Relaxed structures: Amm2 KNbO3(100) on Pmc21 InGaN2(100) [wurtzite (11-20)]

2 cells of KNbO3(100) on 1 of InGaN2(100), with [010] along [001]; the film is strained by +2.6% and −4.1% in the plane and +0.5% along its normal. The learned potential PET-MAD placed the film on the substrate, for up to three pairs of terminations. DFT then relaxed up to 6 Å on each side of the interface, with the rest of the substrate held and the rest of the film rigid, and the same atoms of each slab alone.

The interface (14 Ga, 14 In, 10 K, 28 N, 10 Nb and 30 O atoms), relaxed in r2SCAN+rVV10:
106
Lattice="5.4497 0 0 0 5.8485 0 0 0 57.6" pbc="T T F"
N 1.891 2.066 6.816
N 4.616 3.784 6.812
Ga 0.09 2.215 7.139
Ga 2.816 3.635 7.138
In 5.43 4.876 8.449
In 2.705 0.974 8.451
N 4.872 1.088 8.556
N 2.149 4.763 8.556
Ga 0.01 2.002 10.229
N 1.956 2.067 10.178
Ga 2.736 3.847 10.228
N 4.682 3.783 10.176
In 2.726 1.012 11.864
N 4.896 1.078 11.864
In 0.001 4.837 11.864
N 2.172 4.771 11.864
Ga 0.007 1.987 13.534
N 1.951 2.085 13.534
N 4.676 3.763 13.534
Ga 2.732 3.862 13.534
In 2.726 1.012 15.205
N 4.896 1.078 15.205
In 0.001 4.837 15.205
N 2.172 4.771 15.205
Ga 0.007 1.987 16.875
N 1.951 2.085 16.875
N 4.676 3.763 16.875
Ga 2.732 3.862 16.875
In 2.726 1.012 18.546
N 4.896 1.078 18.546
In 0.001 4.837 18.546
N 2.172 4.771 18.546
Ga 0.007 1.987 20.216
N 1.951 2.085 20.216
N 4.676 3.763 20.216
Ga 2.732 3.862 20.216
In 2.726 1.012 21.887
N 4.896 1.078 21.887
In 0.001 4.837 21.887
N 2.172 4.771 21.887
Ga 0.007 1.987 23.558
N 1.951 2.085 23.558
N 4.676 3.763 23.558
Ga 2.732 3.862 23.558
In 2.72 1.005 25.203
N 4.891 1.069 25.213
N 2.163 4.767 25.192
In 5.437 4.816 25.271
Ga 5.425 1.954 26.928
N 1.92 2.098 26.902
Ga 2.714 3.865 26.866
N 4.655 3.737 26.971
In 2.823 0.858 28.343
N 2.106 4.783 28.432
N 4.875 1.022 28.532
In 0.02 4.837 28.645
K 2.644 3.495 30.562
O 5.304 3.875 30.645
Nb 5.343 3.578 32.446
O 3.947 2.25 32.54
O 1.294 2.255 32.507
O 1.281 5.235 32.569
O 3.948 5.233 32.588
Nb 2.617 0.673 32.775
K 5.335 0.714 34.589
O 2.608 0.808 34.624
K 2.611 3.632 34.591
O 5.342 3.721 34.638
Nb 2.597 0.626 36.622
O 1.26 2.257 36.622
O 3.983 2.255 36.619
Nb 5.322 3.551 36.622
O 1.259 5.179 36.619
O 3.985 5.181 36.622
K 5.336 0.708 38.613
O 2.625 0.801 38.614
K 2.611 3.632 38.613
O 5.349 3.725 38.614
Nb 2.597 0.626 40.608
O 1.26 2.257 40.608
O 3.983 2.255 40.605
Nb 5.322 3.551 40.608
O 1.259 5.179 40.605
O 3.985 5.181 40.608
K 5.336 0.708 42.599
O 2.625 0.801 42.6
K 2.611 3.632 42.599
O 5.349 3.725 42.6
Nb 2.597 0.626 44.594
O 1.26 2.257 44.593
O 3.983 2.255 44.591
Nb 5.322 3.551 44.594
O 1.259 5.179 44.591
O 3.985 5.181 44.593
O 2.616 0.806 46.542
K 5.334 0.73 46.633
K 2.61 3.652 46.633
O 5.339 3.729 46.603
Nb 5.338 3.639 48.449
O 1.217 2.335 48.721
O 4.011 2.334 48.724
O 1.202 5.183 48.734
O 4.027 5.184 48.742
Nb 2.613 0.674 48.859
O 2.609 0.835 50.623
K 5.337 0.806 50.765

The strained slab of Amm2 KNbO3(100) alone (10 K, 10 Nb and 30 O atoms), relaxed in r2SCAN+rVV10:
50
Lattice="5.4497 0 0 0 5.8485 0 0 0 33.6" pbc="T T F"
K 2.556 3.756 6.676
O 5.282 3.778 6.798
Nb 5.28 3.637 8.566
O 1.248 2.287 8.67
O 3.864 2.288 8.669
O 1.227 5.279 8.685
O 3.884 5.279 8.684
Nb 2.555 0.748 8.96
K 5.278 0.745 10.777
O 2.558 0.821 10.801
K 2.552 3.675 10.778
O 5.282 3.756 10.852
Nb 2.54 0.654 12.817
O 1.203 2.284 12.817
O 3.926 2.283 12.814
Nb 5.265 3.578 12.817
O 1.202 5.207 12.814
O 3.928 5.209 12.817
K 5.279 0.735 14.808
O 2.568 0.829 14.808
K 2.554 3.659 14.808
O 5.293 3.753 14.808
Nb 2.54 0.654 16.803
O 1.203 2.284 16.802
O 3.926 2.283 16.8
Nb 5.265 3.578 16.803
O 1.202 5.207 16.8
O 3.928 5.209 16.802
K 5.279 0.735 18.794
O 2.568 0.829 18.794
K 2.554 3.659 18.794
O 5.293 3.753 18.794
Nb 2.54 0.654 20.788
O 1.203 2.284 20.788
O 3.926 2.283 20.785
Nb 5.265 3.578 20.788
O 1.202 5.207 20.785
O 3.928 5.209 20.788
O 2.559 0.833 22.736
K 5.277 0.757 22.828
K 2.553 3.68 22.827
O 5.282 3.757 22.797
Nb 5.281 3.666 24.644
O 1.16 2.363 24.916
O 3.954 2.362 24.919
O 1.145 5.211 24.929
O 3.97 5.211 24.937
Nb 2.556 0.701 25.053
O 2.552 0.863 26.818
K 5.28 0.834 26.959

The interface (14 Ga, 14 In, 10 K, 28 N, 10 Nb and 30 O atoms), relaxed in r2SCAN+rVV10:
106
Lattice="5.4497 0 0 0 5.8485 0 0 0 57.6" pbc="T T F"
N 4.89 1.085 7.144
N 2.165 4.765 7.145
In 0.112 4.96 7.25
In 2.839 0.889 7.253
Ga 0.002 1.978 8.762
N 1.946 2.096 8.754
N 4.671 3.754 8.752
Ga 2.727 3.872 8.761
In 2.729 1.014 10.461
N 4.904 1.08 10.46
In 0.004 4.834 10.461
N 2.178 4.769 10.461
Ga 0.007 1.987 12.121
N 1.951 2.085 12.121
N 4.676 3.763 12.121
Ga 2.732 3.862 12.121
In 2.726 1.012 13.792
N 4.896 1.078 13.792
In 0.001 4.837 13.792
N 2.172 4.771 13.792
Ga 0.007 1.987 15.462
N 1.951 2.085 15.462
N 4.676 3.763 15.462
Ga 2.732 3.862 15.462
In 2.726 1.012 17.133
N 4.896 1.078 17.133
In 0.001 4.837 17.133
N 2.172 4.771 17.133
Ga 0.007 1.987 18.803
N 1.951 2.085 18.803
N 4.676 3.763 18.803
Ga 2.732 3.862 18.803
In 2.726 1.012 20.474
N 4.896 1.078 20.474
In 0.001 4.837 20.474
N 2.172 4.771 20.474
Ga 0.007 1.987 22.145
N 1.951 2.085 22.145
N 4.676 3.763 22.145
Ga 2.732 3.862 22.145
In 2.726 1.012 23.815
N 4.896 1.078 23.815
In 0.001 4.837 23.815
N 2.172 4.771 23.815
Ga 2.746 3.854 25.428
Ga 0.003 1.984 25.499
N 1.949 2.089 25.471
N 4.688 3.772 25.515
In 2.729 0.99 27.13
N 2.151 4.787 27.09
N 4.894 1.05 27.165
In 5.442 4.814 27.282
Ga 2.871 3.603 28.408
Ga 0.05 2.023 28.808
N 1.922 2.1 28.777
N 4.63 3.712 28.91
K 2.708 0.287 30.348
O 5.313 0.776 30.346
Nb 5.39 0.389 32.156
O 1.331 4.916 32.182
O 1.327 2.035 32.299
O 3.996 2.045 32.314
O 4.001 4.928 32.266
Nb 2.663 3.319 32.447
K 2.66 0.45 34.283
O 5.394 0.539 34.317
K 5.381 3.391 34.273
O 2.649 3.486 34.303
Nb 5.369 0.374 36.3
O 1.306 2.003 36.297
O 4.032 2.004 36.3
Nb 2.644 3.298 36.3
O 1.307 4.929 36.3
O 4.03 4.927 36.297
K 2.658 0.455 38.292
O 5.396 0.548 38.292
K 5.383 3.38 38.292
O 2.672 3.473 38.292
Nb 5.369 0.374 40.286
O 1.306 2.003 40.283
O 4.032 2.004 40.286
Nb 2.644 3.298 40.286
O 1.307 4.929 40.286
O 4.03 4.927 40.283
K 2.658 0.455 42.278
O 5.396 0.548 42.278
K 5.383 3.38 42.278
O 2.672 3.473 42.278
Nb 5.369 0.374 44.272
O 1.306 2.003 44.269
O 4.032 2.004 44.272
Nb 2.644 3.298 44.272
O 1.307 4.929 44.272
O 4.03 4.927 44.269
O 2.663 3.478 46.22
K 2.657 0.476 46.311
O 5.386 0.553 46.281
K 5.381 3.402 46.312
Nb 5.385 0.462 48.127
O 1.249 2.006 48.413
O 4.074 2.007 48.42
O 1.264 5.007 48.4
O 4.058 5.006 48.402
Nb 2.66 3.346 48.537
O 2.656 3.507 50.301
K 5.384 3.478 50.443
